Relaxed structures: Pa-3 ZnSe2(110) on I-42d CuGaTe2(110)

2 cells of ZnSe2(110) on 2 of CuGaTe2(110), with [1-10] along [1-10]; the film is strained by −4.4% and −4.7% in the plane and +4.1% along its normal. The learned potential PET-MAD placed the film on the substrate, for up to three pairs of terminations. DFT then relaxed up to 6 Å on each side of the interface, with the rest of the substrate held and the rest of the film rigid, and the same atoms of each slab alone.

The interface (22 Cu, 22 Ga, 80 Se, 44 Te and 40 Zn atoms), relaxed in r2SCAN+rVV10:
208
Lattice="4.9109 6.925 0 -9.7651 6.925 0 0 0 60.48" pbc="T T F"
Te -5.002 6.11 7.281
Te 2.336 6.11 7.281
Te -0.088 2.702 7.564
Te -2.515 9.627 7.564
Ga -2.907 7.133 8.226
Ga 4.431 7.133 8.226
Cu -5.235 3.822 8.255
Cu 2.103 3.822 8.255
Cu -5.907 6.836 9.576
Cu 1.431 6.836 9.576
Te -6.102 9.444 9.728
Te 1.236 9.444 9.728
Ga -1.241 3.525 9.762
Te -8.438 6.148 9.82
Te -1.1 6.148 9.82
Ga -3.668 10.45 9.762
Te -4.848 6.083 11.811
Te 2.49 6.083 11.811
Cu 0 0.014 11.87
Te -0.034 2.576 11.925
Cu -2.427 6.939 11.87
Te -2.461 9.501 11.925
Ga -7.308 10.366 11.875
Ga 0.03 10.366 11.875
Te -1.235 6.019 13.95
Te -3.662 12.944 13.95
Te -3.634 2.637 14.047
Cu -1.214 3.462 13.998
Ga -6.096 6.925 13.998
Ga 1.242 6.925 13.998
Te -6.061 9.562 14.047
Cu -3.641 10.387 13.998
Ga 0 0 16.121
Te 0.035 2.637 16.072
Cu -4.883 3.463 16.121
Cu 2.455 3.463 16.121
Ga -2.427 6.925 16.121
Te -2.392 9.562 16.072
Te -4.904 6.019 16.17
Te 2.434 6.02 16.17
Ga -1.214 3.462 18.243
Cu -6.096 6.925 18.243
Cu 1.242 6.925 18.243
Te -6.117 9.482 18.194
Te 1.221 9.482 18.194
Ga -3.641 10.387 18.243
Te -8.516 6.099 18.292
Te -1.178 6.099 18.292
Te -4.847 6.099 20.317
Te 2.491 6.099 20.317
Cu 0 0 20.366
Te -0.021 2.557 20.415
Ga -4.883 3.463 20.366
Ga 2.455 3.463 20.366
Cu -2.427 6.925 20.366
Te -2.448 9.482 20.415
Te -1.235 6.019 22.439
Te -3.662 12.944 22.439
Te -3.634 2.637 22.537
Cu -1.214 3.462 22.488
Ga -6.096 6.925 22.488
Ga 1.242 6.925 22.488
Te -6.061 9.562 22.537
Cu -3.641 10.387 22.488
Cu -4.93 3.518 24.546
Te -2.399 9.539 24.54
Ga -0.024 0.036 24.572
Te 0.042 2.666 24.573
Te 2.442 5.982 24.645
Ga -2.396 6.899 24.647
Te -4.891 6.051 24.677
Cu -7.28 10.341 24.662
Te 1.23 9.473 26.543
Cu 1.209 6.949 26.648
Te -8.446 6.115 26.651
Ga -3.676 10.431 26.658
Ga -1.228 3.455 26.759
Cu -6.022 6.908 26.804
Te -6.121 9.464 26.79
Te -1.179 6.096 26.872
Ga 0.034 10.344 28.673
Cu -4.845 13.721 28.662
Ga 2.343 3.661 28.806
Te 2.433 6.242 28.781
Cu -2.642 6.99 28.762
Te -2.487 9.527 28.795
Te -0.021 2.454 28.9
Te -4.979 5.981 28.948
Se 0.67 8.624 30.381
Se -4.146 12.092 30.36
Se -7.224 7.855 31.185
Se -2.367 4.404 31.258
Se -2.271 6.761 31.27
Se -7.14 10.219 31.252
Zn 2.475 7.147 31.388
Zn 0.012 3.769 31.522
Zn -4.83 7.138 31.498
Zn -2.464 10.817 31.531
Se -0.448 9.6 32.236
Se -5.263 12.993 32.265
Se 0.712 5.965 32.68
Se -4.185 9.419 32.691
Zn -8.326 7.417 33.442
Zn -3.45 3.901 33.51
Se -2.233 1.679 33.644
Zn -1.155 7.426 33.554
Se -0.046 2.525 33.668
Se -7.113 5.206 33.738
Se -4.907 5.988 33.692
Zn -5.843 10.964 33.748
Se 1.878 5.191 34.594
Se -3.019 8.686 34.617
Se -1.784 5.24 34.989
Se -6.669 8.72 34.981
Se 0.062 7.903 35.928
Se 0.184 10.242 35.942
Zn 0.086 3.916 35.994
Zn 2.552 7.324 35.96
Zn -4.799 7.378 35.981
Zn -2.284 10.778 35.987
Se -4.78 11.399 36.001
Se -4.722 13.738 35.963
Se -2.9 6.016 36.925
Se -7.783 9.478 36.925
Se -1.695 2.541 37.291
Se -6.577 6.003 37.291
Zn -3.575 3.892 38.268
Se 0.227 5.204 38.269
Se 2.407 6.043 38.267
Zn -8.458 7.354 38.268
Zn -1.125 7.355 38.267
Se -4.655 8.666 38.269
Se -2.476 9.505 38.267
Zn -6.007 10.818 38.267
Se -0.584 1.776 39.231
Se -5.467 5.239 39.231
Se 0.651 8.694 39.61
Se -4.231 12.157 39.61
Zn 0.089 3.888 40.578
Se -2.393 4.46 40.577
Se -2.308 6.788 40.582
Zn -4.794 7.351 40.578
Zn 2.543 7.355 40.579
Se -7.275 7.922 40.577
Se -7.191 10.251 40.582
Zn -2.34 10.817 40.579
Se -0.445 9.478 41.549
Se -5.327 12.941 41.549
Se 0.761 6.003 41.915
Se -4.122 9.466 41.915
Se -2.228 1.741 42.893
Se -0.049 2.58 42.891
Zn -3.58 3.893 42.891
Se -7.111 5.204 42.893
Se -4.931 6.043 42.891
Zn -8.463 7.355 42.891
Zn -1.12 7.354 42.892
Zn -6.003 10.817 42.892
Se 1.871 5.239 43.855
Se -3.011 8.701 43.855
Se -1.804 5.232 44.234
Se -6.687 8.694 44.234
Zn 0.087 3.892 45.203
Zn -4.795 7.355 45.203
Zn 2.544 7.351 45.202
Se 0.063 7.922 45.201
Se 0.147 10.251 45.206
Zn -2.338 10.813 45.202
Se -4.82 11.385 45.201
Se -4.735 13.713 45.206
Se -2.9 6.016 46.173
Se -7.783 9.478 46.173
Se -1.695 2.541 46.539
Se -6.577 6.003 46.539
Zn -3.575 3.892 47.516
Se 0.227 5.204 47.517
Se 2.407 6.043 47.515
Zn -8.458 7.354 47.516
Zn -1.125 7.355 47.515
Se -4.655 8.666 47.517
Se -2.476 9.505 47.515
Zn -6.007 10.818 47.515
Se -0.598 1.766 48.495
Se -5.481 5.229 48.495
Se 0.659 8.679 48.802
Se -4.223 12.141 48.802
Se -2.328 6.782 49.737
Se -7.211 10.245 49.737
Se -2.292 4.447 49.755
Se -7.174 7.91 49.755
Zn 2.446 7.503 50.049
Zn -2.437 10.966 50.049
Zn 0.105 3.753 50.142
Zn -4.777 7.215 50.142
Se -0.513 9.464 50.707
Se -5.395 12.926 50.707
Se 0.775 5.912 51.443
Se -4.108 9.375 51.443
Zn -3.641 3.898 51.742
Zn -8.524 7.36 51.742
Zn -1.202 7.366 51.869
Zn -6.085 10.829 51.869
Se -2.304 1.859 52.295
Se -7.187 5.321 52.295
Se 0.002 2.473 52.377
Se -4.881 5.935 52.377
Se 2.14 5.117 53.237
Se -2.743 8.579 53.237

The strained slab of Pa-3 ZnSe2(110) alone (80 Se and 40 Zn atoms), relaxed in r2SCAN+rVV10:
120
Lattice="4.9109 6.925 0 -9.7651 6.925 0 0 0 36" pbc="T T F"
Se 0.878 8.556 6.481
Se -4.003 12.019 6.48
Se -2.264 4.437 7.322
Se -7.145 7.898 7.317
Se -2.432 6.83 7.423
Se -7.316 10.291 7.423
Zn 2.494 7.468 7.879
Zn -2.388 10.931 7.881
Zn 0.064 3.944 8.013
Zn -4.817 7.407 8.011
Se -0.371 9.524 8.284
Se -5.253 12.986 8.282
Se 0.754 6.078 9.016
Se -4.128 9.541 9.016
Zn -8.323 7.389 9.548
Zn -3.442 3.925 9.556
Zn -1.315 7.378 9.666
Zn -6.197 10.839 9.667
Se -2.221 1.761 10.018
Se 0 2.504 9.984
Se -7.105 5.226 10.018
Se -4.884 5.968 9.983
Se 1.892 5.243 10.915
Se -2.991 8.706 10.916
Se -1.803 5.246 11.222
Se -6.686 8.709 11.221
Se 0.041 7.921 12.201
Se 0.164 10.256 12.202
Se -4.842 11.383 12.201
Se -4.718 13.719 12.203
Zn 0.085 3.942 12.275
Zn 2.548 7.329 12.318
Zn -4.798 7.405 12.275
Zn -2.336 10.792 12.318
Se -2.899 6.022 13.179
Se -7.781 9.485 13.179
Se -1.693 2.547 13.545
Se -6.576 6.01 13.545
Zn -3.574 3.898 14.522
Se 0.229 5.21 14.523
Se 2.408 6.049 14.521
Zn -8.457 7.361 14.522
Zn -1.123 7.362 14.521
Se -4.654 8.673 14.523
Se -2.474 9.512 14.521
Zn -6.005 10.824 14.521
Se -0.583 1.783 15.484
Se -5.465 5.245 15.484
Se 0.652 8.701 15.864
Se -4.23 12.163 15.864
Zn 0.09 3.895 16.831
Se -2.391 4.466 16.831
Se -2.307 6.794 16.836
Zn -4.792 7.357 16.831
Zn 2.544 7.361 16.833
Se -7.274 7.928 16.831
Se -7.189 10.257 16.836
Zn -2.338 10.824 16.833
Se -0.443 9.485 17.803
Se -5.326 12.947 17.803
Se 0.762 6.01 18.169
Se -4.12 9.472 18.169
Se -2.227 1.748 19.147
Se -0.047 2.587 19.145
Zn -3.578 3.899 19.145
Se -7.109 5.21 19.147
Se -4.93 6.049 19.145
Zn -8.461 7.362 19.145
Zn -1.118 7.361 19.146
Zn -6.001 10.823 19.146
Se 1.873 5.245 20.108
Se -3.01 8.707 20.108
Se -1.803 5.238 20.488
Se -6.686 8.701 20.488
Zn 0.089 3.899 21.457
Zn -4.794 7.361 21.457
Zn 2.546 7.357 21.455
Se 0.064 7.929 21.455
Se 0.149 10.257 21.46
Zn -2.337 10.82 21.455
Se -4.818 11.391 21.455
Se -4.734 13.719 21.46
Se -2.899 6.022 22.427
Se -7.781 9.485 22.427
Se -1.693 2.547 22.793
Se -6.576 6.01 22.793
Zn -3.574 3.898 23.77
Se 0.229 5.21 23.771
Se 2.408 6.049 23.769
Zn -8.457 7.361 23.77
Zn -1.123 7.362 23.769
Se -4.654 8.673 23.771
Se -2.474 9.512 23.769
Zn -6.005 10.824 23.769
Se -0.596 1.773 24.748
Se -5.479 5.235 24.748
Se 0.661 8.685 25.056
Se -4.222 12.148 25.056
Se -2.29 4.454 26.009
Se -2.327 6.789 25.99
Se -7.173 7.916 26.009
Se -7.209 10.251 25.99
Zn 2.447 7.51 26.303
Zn -2.436 10.972 26.303
Zn 0.107 3.759 26.396
Zn -4.776 7.222 26.396
Se -0.511 9.47 26.961
Se -5.394 12.933 26.961
Se 0.776 5.919 27.697
Se -4.106 9.381 27.697
Zn -3.64 3.904 27.996
Zn -8.522 7.367 27.996
Zn -1.2 7.373 28.122
Zn -6.083 10.835 28.122
Se -2.303 1.865 28.548
Se -7.185 5.328 28.548
Se 0.003 2.479 28.631
Se -4.879 5.941 28.631
Se 2.141 5.123 29.491
Se -2.741 8.585 29.491
